Relaxed structures from a DFT study of these cases:
- W on Ga's site with added H near the interface of amorphous HfO2 on amorphous InGaZnO4
- W on Ga's site near the interface of amorphous HfO2 on amorphous InGaZnO4

They can include metastable forms and reference structures, such as a clean host or a free molecule. Learned potentials proposed many of the starting structures, and made any amorphous part.

A periodic cell (Ga19Hf40In20O160WZn20, charge +2, net moment 1 μB), relaxed in r2SCAN:
260
Lattice="11 0 0 0 11 0 0 0 26.3517" pbc="T T T"
O 7.826 1.046 0.077
O 6 8.402 0.143
In 1.694 9.325 0.22
O 4.35 5.697 0.438
O 5.154 0.09 0.47
Ga 0.843 4.34 0.714
O 3.396 8.268 0.67
In 9.491 2.168 0.869
O 10.356 5.603 0.868
Zn 5.204 2.025 1.001
O 0.184 7.962 1.134
Zn 6.924 7.493 1.616
O 7.595 9.777 1.56
O 7.136 5.429 1.708
In 4.817 9.561 1.82
In 1.861 1.045 1.881
In 9.664 9.551 1.858
O 0.72 10.292 1.86
O 0.734 2.84 1.975
O 1.804 5.353 2.016
Zn 7.232 0.598 2.081
O 3.629 2.162 2.211
Ga 8.968 5.512 2.189
In 3.602 6.6 2.172
O 8.736 7.444 2.321
O 6.571 2.419 2.383
Ga 0.626 6.778 2.492
O 9.204 3.678 2.607
O 9.222 0.89 2.657
O 5.298 7.738 2.824
O 3.183 10.451 2.833
Zn 2.923 3.787 2.899
Zn 6.163 4.212 2.926
O 1.98 7.806 3.164
O 5.815 10.852 3.427
O 4.483 4.889 3.517
O 10.421 5.932 3.645
Ga 1.612 9.609 3.553
Zn 4.207 0.951 3.707
Zn 8.146 2.461 3.804
In 0.076 3.854 3.753
O 10.276 9.281 3.935
O 1.208 0.603 4.099
In 9.057 7.586 4.512
In 10.175 0.366 4.57
O 1.957 3.936 4.611
O 7.582 5.977 4.613
In 5.726 7.112 4.773
Ga 6.803 10.335 4.852
O 6.802 3.267 5.03
O 7.221 8.605 5.041
O 3.634 6.752 5.091
O 8.16 0.615 5.226
O 10.168 2.631 5.153
O 3.756 1.718 5.433
O 2.015 9.409 5.437
In 3.607 4.713 5.58
Zn 5.5 2.121 5.991
Ga 7.232 4.784 5.972
In 1.999 0.601 6.067
Ga 2.958 8.017 6.17
O 5.986 0.064 6.375
O 5.574 5.493 6.469
O 9.915 7.52 6.458
O 10.922 10.752 6.527
Zn 0.343 8.832 6.692
O 4.711 8.478 6.781
Ga 10.677 3.053 6.863
Ga 7.809 0.954 7.045
O 0.127 4.759 7.381
O 8.365 4.922 7.433
Ga 9.824 6.083 7.547
O 1.81 7.522 7.516
Ga 4.818 10.177 7.464
O 1.027 1.925 7.565
O 6.58 2.269 7.635
O 3.166 4.304 7.648
O 9.271 2.139 7.724
O 3.069 10.695 7.709
Zn 5.458 6.979 7.78
Zn 1.73 5.674 8.138
O 8.45 10.619 8.15
In 10.429 0.435 8.49
Zn 2.257 2.678 8.766
In 7.972 3.385 8.943
O 6.998 7.367 8.876
O 0.631 9.658 8.969
Ga 4.457 4.37 9.077
O 5.571 10.507 9.114
Ga 2.448 9.818 9.236
Zn 5.702 1.469 9.261
O 4.489 6.222 9.29
O 10.294 6.705 9.299
In 7.581 9.225 9.332
O 4.09 2.556 9.436
O 6.224 4.333 9.787
O 3.818 8.713 9.906
O 2.153 5.479 10.068
Ga 10.943 8.338 10.09
O 7.316 1.852 10.282
O 10.112 0.899 10.491
O 9.248 3.915 10.485
Ga 3.163 7.027 10.503
O 3.042 0.009 10.563
In 6.382 6.277 10.561
O 1.546 2.569 10.71
Ga 9.733 5.66 10.734
O 9.317 8.995 10.672
O 1.497 7.986 11.048
W 4.773 10.159 11.102
O 6.74 9.714 11.22
In 8.296 0.368 11.422
In 3.465 1.939 11.503
Ga 1.69 4.317 11.489
O 8.238 6.373 11.54
Zn 0.707 0.722 11.566
O 5.312 0.944 11.613
O 3.595 4.03 11.77
Zn 6.571 2.835 11.852
O 0.05 5.15 11.902
O 4.662 6.773 11.864
In 9.751 3.13 12.408
O 0.579 10.075 12.593
In 8.726 8.405 12.671
O 4.281 9.472 12.691
Ga 4.465 5.186 12.825
O 8.005 1.982 12.932
O 6.159 4.389 12.935
Ga 1.161 8.372 12.951
O 10.993 1.689 13.203
O 2.881 1.033 13.317
O 10.524 7.476 13.295
O 8.553 10.437 13.27
O 1.508 3.97 13.443
Zn 5.45 8.047 13.424
Zn 7.734 5.641 13.52
O 2.086 6.757 13.466
O 7.193 7.507 13.646
O 9.451 4.582 13.896
Hf 0.325 5.657 14.049
Zn 10.525 10.823 14.014
Zn 3.174 10.366 14.301
Hf 1.68 2.22 14.411
O 4.262 5.514 14.615
Hf 7.765 0.933 14.806
O 1.898 8.894 14.782
O 5.923 2.266 15.13
O 4.699 8.193 15.186
Hf 2.983 7.12 15.318
Hf 5.593 4.207 15.417
O 7.287 5.154 15.447
O 9.367 0.013 15.586
O 0.992 0.364 15.59
O 8.768 2.439 15.772
O 3.204 2.751 15.762
O 0.471 2.901 15.848
O 1.688 5.565 15.83
O 10.249 6.052 15.778
O 6.442 10.832 15.813
Hf 9.096 4.417 16.132
O 3.874 10.628 16.081
Hf 4.712 1.337 16.54
Hf 5.676 9.157 16.724
Hf 10.378 1.373 16.758
Hf 1.13 9.676 16.8
O 7.362 8.12 16.968
O 2.246 7.832 17.128
O 10.652 8.232 17.15
O 5.394 4.354 17.34
Hf 1.88 3.457 17.372
Hf 0.519 6.389 17.411
O 10.797 4.317 17.582
O 4.903 7.447 17.818
O 8.21 4.793 17.872
O 10.522 10.63 17.91
O 5.909 1.524 18.093
O 3.49 2.348 18.246
Hf 6.624 6.229 18.179
Hf 8.925 8.805 18.162
O 1.043 1.915 18.316
O 2.286 10.27 18.258
O 9.327 2.02 18.367
O 2.047 5.202 18.526
O 5.107 9.927 18.583
O 7.939 10.474 18.644
Hf 3.474 8.528 19.02
Hf 5.212 3.277 19.192
O 8.009 7.267 19.231
Hf 9.758 3.866 19.293
O 10.521 6.129 19.28
Hf 2.531 0.866 19.623
Hf 9.566 0.474 19.691
O 5.725 5.394 19.707
O 1.597 7.823 19.7
Hf 6.263 0.255 19.807
O 9.909 8.9 19.997
O 6.814 2.593 20.213
O 4.522 1.302 20.359
Hf 1.324 5.809 20.362
O 8.532 4.854 20.483
O 0.454 0.231 20.567
O 0.399 4.031 20.629
O 2.929 9.989 20.592
O 4.2 7.649 20.666
O 9.613 2.288 20.812
O 4.117 3.856 20.79
Hf 9.202 6.746 20.895
O 8.04 0.222 21.009
Hf 0.712 9.173 21.053
O 2.224 2.024 21.309
O 5.936 9.925 21.478
Hf 4.618 5.752 21.6
O 0.103 7.016 21.745
Hf 7.555 3.589 21.79
Hf 0.343 2.266 21.864
O 7.876 7.839 21.906
O 2.492 5.946 21.972
Hf 4.086 2.355 22.308
O 6.453 5.224 22.282
Hf 4.113 9.243 22.253
Hf 7.833 9.793 22.443
O 2.019 8.705 22.587
O 10.04 9.579 22.562
O 3.975 0.246 22.831
O 8.884 5.564 22.838
O 6.122 2.457 22.887
O 5.029 7.398 23.095
O 4.094 4.306 23.204
O 8.675 2.878 23.332
O 0.566 0.83 23.435
Hf 1.487 6.97 23.444
O 0.376 3.422 23.503
Hf 7.208 6.71 23.566
O 8.471 0.094 24.05
O 7.19 8.749 24.152
O 3.218 2.138 24.285
Hf 9.639 4.43 24.38
Hf 10.363 10.43 24.378
O 3.908 9.28 24.507
O 6.08 0.302 24.559
Hf 7.246 2.007 24.602
O 0.052 6.033 24.584
O 2.908 6.352 24.706
Hf 4.085 0.256 24.859
O 5.851 5.842 24.89
O 0.57 8.636 24.884
Hf 1.162 2.078 24.983
Hf 3.955 4.351 25.167
O 8.47 6.337 25.245
Hf 4.542 7.431 25.301
O 5.522 3.061 25.729
O 8.195 3.607 25.674
Hf 7.226 10.025 25.807
O 10.762 0.812 25.918
O 10.714 3.344 25.916
Hf 10.126 7.282 25.864
O 9.264 9.25 25.926
O 2.224 3.694 26.01
O 2.345 0.394 26.112
Zn 6.779 4.82 26.264

A periodic cell (Ga19Hf40In20O160WZn20, charge +2, net moment 1 μB), relaxed in r2SCAN:
260
Lattice="11 0 0 0 11 0 0 0 26.3517" pbc="T T T"
O 7.824 1.042 0.065
O 6.007 8.395 0.124
In 1.7 9.318 0.22
O 4.352 5.695 0.435
O 5.155 0.085 0.462
Ga 0.844 4.341 0.719
O 3.404 8.265 0.67
In 9.487 2.17 0.867
O 10.351 5.595 0.875
Zn 5.212 2.021 0.994
O 0.198 7.958 1.128
O 7.592 9.771 1.548
Zn 6.95 7.505 1.604
O 7.152 5.434 1.701
In 4.83 9.559 1.817
In 1.871 1.046 1.883
In 9.676 9.572 1.853
O 0.738 10.29 1.855
O 0.746 2.845 1.983
O 1.813 5.359 2.013
Zn 7.241 0.591 2.075
O 3.64 2.164 2.199
Ga 8.975 5.515 2.219
In 3.613 6.596 2.18
O 8.764 7.458 2.301
O 6.589 2.418 2.365
Ga 0.639 6.785 2.493
O 9.248 0.861 2.62
O 9.214 3.67 2.628
O 5.318 7.737 2.802
O 3.203 10.449 2.828
Zn 2.935 3.783 2.908
Zn 6.169 4.212 2.903
O 1.99 7.814 3.168
O 5.833 10.854 3.424
O 4.496 4.892 3.503
O 10.437 5.938 3.644
Ga 1.637 9.615 3.566
Zn 4.227 0.95 3.694
Zn 8.14 2.452 3.798
In 0.098 3.862 3.766
O 10.301 9.3 3.932
O 1.24 0.6 4.088
O 7.636 5.994 4.548
In 9.087 7.614 4.505
In 10.201 0.386 4.556
O 1.982 3.962 4.618
In 5.756 7.135 4.748
Ga 6.825 10.362 4.86
O 6.807 3.286 5.015
O 7.246 8.628 5.024
O 3.66 6.772 5.072
O 8.171 0.68 5.179
O 10.222 2.617 5.165
O 3.77 1.736 5.403
O 2.061 9.418 5.462
In 3.647 4.737 5.585
Ga 7.276 4.814 5.911
Zn 5.494 2.156 5.993
In 2.037 0.628 6.062
Ga 2.999 8.01 6.193
O 6.013 0.103 6.376
O 5.637 5.559 6.397
O 9.955 7.539 6.443
O 10.985 10.778 6.497
Zn 0.388 8.839 6.673
O 4.739 8.511 6.776
Ga 10.713 3.054 6.879
Ga 7.839 1.032 7.012
O 0.158 4.767 7.343
O 8.377 4.967 7.398
Ga 9.864 6.099 7.525
O 1.827 7.468 7.501
Ga 4.885 10.185 7.487
O 1.074 1.943 7.597
O 6.57 2.309 7.631
O 3.245 4.27 7.644
O 9.269 2.209 7.744
Zn 5.619 7.018 7.723
O 3.15 10.797 7.738
O 8.512 10.632 7.996
Zn 1.789 5.614 8.09
In 10.456 0.443 8.437
Zn 2.313 2.649 8.84
O 7.132 7.459 8.813
In 7.898 3.501 8.903
O 0.685 9.639 8.933
Zn 5.666 1.455 9.234
Ga 4.369 4.499 9.226
O 4.487 6.376 9.153
Ga 2.459 9.971 9.238
O 5.614 10.5 9.158
O 10.383 6.622 9.28
In 7.665 9.346 9.355
O 4.142 2.612 9.573
O 6.199 4.52 9.934
O 3.736 8.773 9.941
O 2.404 5.241 10.043
Ga 0.032 8.27 10.027
O 7.187 2.012 10.281
O 10.25 0.957 10.42
Ga 3.169 6.968 10.46
O 9.102 3.935 10.571
In 6.383 6.576 10.585
O 9.419 8.93 10.612
Ga 9.737 5.653 10.739
O 2.953 10.989 10.707
O 1.648 2.52 10.788
O 1.525 7.822 11.041
O 6.288 8.908 11.141
In 8.368 0.552 11.242
W 4.757 9.898 11.182
Zn 0.843 0.662 11.502
O 5.326 0.573 11.594
In 3.597 1.888 11.598
Ga 1.773 4.243 11.571
O 8.283 6.422 11.555
Zn 6.826 3.312 11.699
O 4.562 6.709 11.752
O 0.105 5.115 11.853
O 3.63 3.944 12.053
In 9.864 3.173 12.445
O 0.604 10.003 12.548
In 8.863 8.4 12.587
O 8.035 2.07 12.846
O 4.24 9.431 12.834
Ga 4.5 5.295 12.889
Ga 1.244 8.334 12.96
O 8.461 10.464 13.025
O 0 1.602 13.141
O 6.229 4.515 13.072
O 10.602 7.463 13.335
O 2.954 1.067 13.431
O 1.395 3.92 13.498
O 2.147 6.74 13.526
Zn 7.804 5.778 13.603
O 7.298 7.622 13.622
O 9.468 4.611 13.918
Zn 10.458 10.771 13.86
Zn 6.015 8.863 14.038
Hf 0.361 5.656 14.102
Hf 1.582 2.144 14.443
Zn 3.265 10.378 14.407
Hf 7.684 0.918 14.61
O 4.329 5.511 14.713
O 1.953 8.923 14.831
O 5.865 2.179 15.12
O 6.551 10.37 15.23
Hf 5.751 4.202 15.333
O 4.715 8.253 15.341
O 9.325 0.014 15.393
Hf 3.058 7.116 15.364
O 0.963 0.38 15.615
O 7.376 5.239 15.552
O 8.618 2.399 15.734
O 2.987 2.771 15.821
O 0.26 2.921 15.819
O 10.269 6.029 15.818
O 1.701 5.573 15.87
Hf 9.178 4.339 16.145
O 4.078 10.752 16.149
Hf 4.542 1.569 16.603
Hf 10.255 1.312 16.671
Hf 1.101 9.656 16.787
Hf 5.7 9.219 16.863
O 7.359 8.085 16.989
O 10.642 8.221 17.15
O 5.375 4.168 17.246
O 2.249 7.825 17.161
Hf 1.775 3.468 17.405
Hf 0.535 6.404 17.444
O 10.815 4.332 17.634
O 4.933 7.471 17.843
O 10.438 10.602 17.84
O 8.248 4.728 17.891
O 5.841 1.457 18.064
Hf 6.688 6.211 18.119
Hf 8.917 8.785 18.167
O 2.272 10.275 18.221
O 0.995 1.889 18.321
O 9.295 2.003 18.323
O 3.43 2.409 18.303
O 2.039 5.209 18.567
O 7.86 10.446 18.573
O 5.067 9.898 18.703
Hf 3.444 8.51 19.034
Hf 5.202 3.287 19.196
O 8.011 7.228 19.234
Hf 9.724 3.829 19.297
O 10.498 6.141 19.304
Hf 2.482 0.857 19.629
O 5.721 5.355 19.619
Hf 9.553 0.448 19.655
O 1.56 7.818 19.709
Hf 6.226 0.256 19.834
O 9.883 8.968 19.983
O 6.798 2.558 20.2
O 4.49 1.301 20.367
Hf 1.294 5.8 20.388
O 0.44 0.226 20.541
O 8.516 4.819 20.5
O 2.878 9.979 20.592
O 0.361 4.027 20.651
O 4.174 7.633 20.677
O 9.6 2.246 20.784
O 4.117 3.865 20.796
Hf 9.184 6.701 20.921
O 8.034 0.187 20.966
Hf 0.692 9.171 21.067
O 2.196 2.031 21.31
O 5.921 9.935 21.51
Hf 4.595 5.75 21.598
Hf 7.509 3.57 21.787
O 0.077 7.023 21.761
Hf 0.313 2.256 21.865
O 7.862 7.835 21.892
O 2.473 5.944 21.988
Hf 4.058 2.353 22.308
O 6.438 5.231 22.254
Hf 4.091 9.239 22.264
Hf 7.832 9.785 22.434
O 2.006 8.702 22.596
O 10.041 9.575 22.56
O 3.946 0.241 22.831
O 8.871 5.576 22.844
O 6.094 2.445 22.881
O 5.019 7.398 23.099
O 4.082 4.309 23.204
O 8.651 2.882 23.316
O 0.559 0.825 23.43
O 0.352 3.414 23.504
Hf 1.47 6.972 23.464
Hf 7.193 6.714 23.566
O 8.468 0.091 24.037
O 7.201 8.742 24.144
O 3.209 2.138 24.283
Hf 9.631 4.424 24.381
Hf 10.357 10.424 24.381
O 6.074 0.295 24.549
O 3.899 9.277 24.508
Hf 7.232 2.002 24.604
O 0.033 6.027 24.593
O 2.896 6.352 24.714
Hf 4.078 0.255 24.859
O 5.841 5.828 24.878
O 0.563 8.627 24.887
Hf 1.155 2.075 24.983
Hf 3.955 4.346 25.17
O 8.451 6.33 25.253
Hf 4.534 7.424 25.308
O 5.522 3.047 25.715
O 8.193 3.597 25.67
Hf 7.223 10.021 25.799
O 10.756 0.809 25.911
O 10.711 3.344 25.919
Hf 10.112 7.274 25.881
O 9.263 9.249 25.924
O 2.218 3.694 26.004
O 2.342 0.395 26.106
Zn 6.803 4.843 26.254

A periodic cell (Ga19Hf40In20O160WZn20, charge +3), relaxed in r2SCAN:
260
Lattice="11 0 0 0 11 0 0 0 26.3517" pbc="T T T"
O 7.827 1.042 0.07
O 6.005 8.405 0.124
In 1.694 9.329 0.221
O 4.358 5.696 0.432
O 5.159 0.089 0.468
Ga 0.849 4.343 0.717
O 3.4 8.274 0.666
In 9.492 2.17 0.86
O 10.364 5.607 0.876
Zn 5.204 2.023 0.981
O 0.194 7.965 1.135
Zn 6.948 7.509 1.593
O 7.606 9.771 1.552
O 7.159 5.445 1.672
In 4.828 9.562 1.817
In 1.879 1.05 1.883
In 9.679 9.549 1.859
O 0.733 10.297 1.869
O 0.75 2.844 1.982
O 1.814 5.359 2.02
Zn 7.232 0.589 2.074
O 3.645 2.173 2.209
Ga 8.979 5.52 2.208
In 3.603 6.607 2.155
O 8.753 7.452 2.318
O 6.571 2.421 2.365
Ga 0.638 6.788 2.498
O 9.222 3.685 2.608
O 9.218 0.907 2.659
Zn 6.144 4.222 2.813
O 5.31 7.733 2.795
O 3.209 10.458 2.836
Zn 2.94 3.799 2.904
O 1.995 7.814 3.175
O 5.846 10.849 3.438
O 4.516 4.905 3.509
Ga 1.647 9.617 3.566
Zn 4.244 0.961 3.694
O 10.441 5.94 3.653
Zn 8.146 2.462 3.758
In 0.097 3.861 3.757
O 10.285 9.288 3.943
O 1.24 0.589 4.105
O 7.633 5.947 4.547
In 9.069 7.595 4.511
In 10.199 0.38 4.558
O 1.983 3.946 4.62
In 5.745 7.053 4.711
Ga 6.824 10.315 4.869
O 6.875 3.197 5.06
O 3.659 6.735 5.113
O 7.211 8.572 5.051
O 8.2 0.573 5.249
O 10.228 2.62 5.165
O 3.779 1.734 5.418
O 2.063 9.405 5.47
In 3.645 4.688 5.596
Ga 7.289 4.759 5.907
Zn 5.517 2.119 5.992
In 2.043 0.614 6.066
Ga 2.992 7.993 6.203
O 6.014 0.071 6.388
O 5.629 5.466 6.392
O 9.924 7.538 6.463
O 10.969 10.749 6.51
Zn 0.383 8.817 6.643
O 4.717 8.482 6.823
Ga 10.718 3.061 6.872
Ga 7.836 1.004 7.036
O 0.143 4.764 7.404
O 8.382 4.936 7.402
Ga 9.844 6.097 7.546
O 1.812 7.468 7.517
Ga 4.87 10.169 7.487
O 1.078 1.936 7.588
O 9.282 2.191 7.735
O 6.568 2.279 7.658
O 3.228 4.248 7.674
Zn 5.566 6.939 7.688
O 3.145 10.785 7.76
Zn 1.789 5.613 8.105
O 8.472 10.71 8.203
In 10.487 0.45 8.428
Zn 2.325 2.629 8.833
O 7.121 7.319 8.762
In 7.917 3.46 8.895
O 0.686 9.666 8.968
O 5.665 10.455 9.139
Ga 4.38 4.455 9.231
O 4.495 6.327 9.178
In 7.618 9.203 9.226
Zn 5.689 1.42 9.253
O 10.315 6.679 9.306
Ga 2.47 9.93 9.256
O 4.158 2.578 9.58
O 6.209 4.455 9.951
Ga 10.973 8.327 10.043
O 3.761 8.743 9.957
O 2.375 5.254 10.065
O 7.256 1.912 10.272
O 10.303 0.993 10.399
Ga 3.151 6.96 10.474
O 9.013 3.951 10.629
In 6.362 6.528 10.583
O 9.327 9.059 10.562
Ga 9.701 5.661 10.746
O 3.042 10.963 10.693
O 1.671 2.505 10.788
O 1.492 7.858 11.024
O 6.372 8.924 11.069
W 4.806 9.895 11.168
In 8.507 0.632 11.296
Zn 0.866 0.696 11.527
O 8.265 6.48 11.537
O 5.353 0.574 11.579
In 3.62 1.884 11.606
Ga 1.765 4.239 11.575
Zn 6.904 3.337 11.669
O 0.076 5.103 11.837
O 4.558 6.715 11.757
O 3.621 3.939 12.065
In 9.892 3.23 12.502
O 0.533 10.004 12.5
In 8.823 8.433 12.558
O 4.326 9.423 12.822
O 8.059 2.122 12.856
Ga 4.508 5.291 12.884
Ga 1.221 8.348 12.944
O 8.34 10.479 12.962
O 10.984 1.605 13.134
O 6.244 4.538 13.055
O 10.57 7.482 13.295
O 2.917 1.039 13.402
O 1.351 3.926 13.49
O 2.124 6.749 13.502
Zn 7.784 5.811 13.642
O 7.307 7.647 13.647
O 9.442 4.662 13.937
Zn 10.535 10.776 13.922
Hf 0.346 5.69 14.109
Zn 6.027 8.886 14.063
Hf 1.581 2.152 14.447
Zn 3.295 10.377 14.413
Hf 7.658 0.944 14.601
O 4.323 5.522 14.703
O 1.948 8.941 14.786
O 5.855 2.183 15.082
O 6.551 10.392 15.246
O 9.308 0.033 15.349
Hf 5.742 4.206 15.323
Hf 3.054 7.131 15.34
O 4.7 8.282 15.342
O 0.939 0.374 15.579
O 7.348 5.265 15.59
O 8.598 2.418 15.733
O 2.972 2.773 15.81
O 0.248 2.918 15.808
O 1.688 5.597 15.846
O 10.259 6.051 15.826
Hf 9.167 4.358 16.158
O 4.072 10.779 16.151
Hf 4.553 1.597 16.609
Hf 10.231 1.323 16.666
Hf 1.101 9.664 16.786
Hf 5.699 9.235 16.877
O 7.361 8.101 16.988
O 2.252 7.839 17.134
O 10.65 8.231 17.15
O 5.32 4.078 17.211
Hf 1.767 3.462 17.408
Hf 0.541 6.414 17.447
O 10.809 4.336 17.624
O 4.941 7.48 17.84
O 10.43 10.609 17.814
O 8.242 4.732 17.9
O 5.845 1.447 18.065
Hf 6.71 6.234 18.116
Hf 8.921 8.797 18.163
O 2.263 10.278 18.219
O 0.979 1.888 18.308
O 9.285 2.006 18.319
O 3.417 2.397 18.304
O 2.037 5.21 18.555
O 7.859 10.452 18.572
O 5.061 9.903 18.709
Hf 3.449 8.508 19.033
Hf 5.199 3.28 19.197
O 8.02 7.238 19.235
Hf 9.732 3.827 19.3
O 10.499 6.142 19.302
Hf 2.485 0.855 19.631
O 5.723 5.341 19.583
Hf 9.559 0.446 19.656
O 1.561 7.816 19.693
Hf 6.232 0.261 19.84
O 9.891 9 19.972
O 6.798 2.551 20.199
O 4.492 1.305 20.367
Hf 1.298 5.801 20.384
O 0.449 0.23 20.538
O 8.521 4.814 20.501
O 0.367 4.027 20.646
O 2.881 9.977 20.587
O 4.177 7.629 20.671
O 9.609 2.244 20.777
O 4.116 3.869 20.793
Hf 9.189 6.693 20.926
O 8.041 0.19 20.968
Hf 0.697 9.174 21.062
O 2.2 2.033 21.307
O 5.926 9.937 21.511
Hf 4.595 5.75 21.595
Hf 7.505 3.568 21.783
O 0.082 7.028 21.753
Hf 0.318 2.253 21.865
O 7.87 7.838 21.887
O 2.475 5.946 21.985
O 6.442 5.237 22.24
Hf 4.058 2.355 22.308
Hf 4.096 9.243 22.263
Hf 7.838 9.786 22.434
O 2.01 8.704 22.591
O 10.047 9.578 22.558
O 3.949 0.244 22.83
O 8.877 5.583 22.842
O 6.096 2.447 22.882
O 5.02 7.403 23.094
O 4.085 4.313 23.201
O 8.655 2.883 23.306
O 0.564 0.826 23.432
O 0.358 3.415 23.502
Hf 1.477 6.975 23.461
Hf 7.197 6.718 23.559
O 8.472 0.093 24.04
O 7.204 8.743 24.142
O 3.213 2.14 24.283
Hf 9.641 4.42 24.37
Hf 10.363 10.425 24.379
O 3.902 9.281 24.503
O 6.077 0.294 24.553
Hf 7.237 2 24.6
O 0.038 6.028 24.585
O 2.901 6.356 24.714
Hf 4.082 0.257 24.857
O 5.841 5.833 24.868
O 0.569 8.629 24.887
Hf 1.161 2.078 24.984
Hf 3.962 4.348 25.167
O 8.454 6.331 25.252
Hf 4.537 7.431 25.298
O 5.529 3.051 25.71
O 8.206 3.591 25.663
Hf 7.232 10.022 25.799
O 10.761 0.811 25.915
O 10.719 3.349 25.917
Hf 10.119 7.274 25.873
O 9.267 9.247 25.922
O 2.227 3.695 26.008
O 2.348 0.398 26.112
Zn 6.828 4.854 26.221
